Relaxed structures from a DFT study of a free-standing (111) film of 5 cation layers cut from monoclinic (P21/c) Hf0.5Zr0.5O2; Hf and Zr in alternate planes, at +1.5% biaxial strain, bare

They can include metastable forms, forms that only their symmetry keeps from distorting, and reference structures, such as a clean host or a free molecule. Many lattices were held, and may come from another functional. Learned potentials proposed many of the starting structures, and made any amorphous part.

A bulk crystal (2 Hf, 8 O and 2 Zr atoms), relaxed in r2SCAN+rVV10 with the lattice of the film's plane held:
12
Lattice="7.4043 0 0 -3.1768 6.8158 0 3.6468 2.3373 2.7913" pbc="T T T"
O 7.147 1.244 0.221
O 2.606 0.533 0.487
O 4.852 2.917 0.696
O 1.364 4.007 0.872
Zr 6.855 3.015 1.223
Zr 2.906 2.525 1.318
Hf 4.965 6.632 1.479
Hf 1.012 6.139 1.57
O 6.498 5.173 1.913
O 3.024 6.224 2.064
O 5.255 8.611 2.327
O 0.763 7.897 2.577

A film (10 Hf, 40 O and 10 Zr atoms), relaxed in r2SCAN+rVV10:
60
Lattice="7.4043 0 0 -3.1768 6.8158 0 0 0 27.3" pbc="T T F"
O -1.009 6.146 6.989
O -0.202 1.154 7.311
O 1.888 5.415 7.281
O 3.598 2.093 7.516
Zr 1.799 1.027 7.906
Zr 5.447 0.593 7.982
Hf 0.004 4.906 8.203
Hf 3.34 4.107 8.263
O 1.402 3.252 8.6
O 5.437 4.14 8.592
O 0.275 6.699 9.104
O 3.296 6 9.232
O 5.707 1.606 9.744
O 1.251 0.941 9.958
O 3.442 3.435 10.17
O -0.046 4.444 10.355
Zr 5.491 3.431 10.639
Zr 1.496 2.934 10.784
Hf 6.769 0.204 10.96
Hf -0.355 6.566 11.091
O -2.264 5.58 11.393
O 1.67 6.576 11.554
O -0.335 2.202 11.776
O 2.604 1.534 12.018
O 1.987 3.981 12.504
O 4.891 3.277 12.729
O -0.281 5.704 13.007
O 3.648 6.74 13.152
Zr 1.739 5.745 13.508
Zr -2.218 5.247 13.585
Hf 3.016 2.569 13.746
Hf -0.945 2.064 13.814
O 4.544 1.1 14.163
O 1.083 2.101 14.289
O 3.308 4.523 14.618
O -1.152 3.816 14.827
O -1.769 6.262 15.317
O 1.123 5.593 15.567
O 6.537 1.223 15.735
O 3.051 2.258 15.93
Zr 1.145 1.247 16.233
Zr 4.612 0.795 16.362
Hf -0.698 4.864 16.546
Hf 2.71 4.373 16.685
O 0.833 3.394 16.979
O 4.768 4.361 17.137
O 2.722 0.039 17.382
O 2.544 6.196 17.565
O 4.939 1.792 18.094
O 0.517 1.1 18.234
O 2.78 3.686 18.7
O -0.627 4.592 18.74
Zr 4.858 3.704 19.079
Zr 0.816 2.895 19.167
Hf 5.957 0.387 19.312
Hf -0.977 6.753 19.386
O 4.586 5.77 19.807
O 1.008 6.636 19.97
O -1.08 2.36 20.06
O 1.874 1.661 20.311
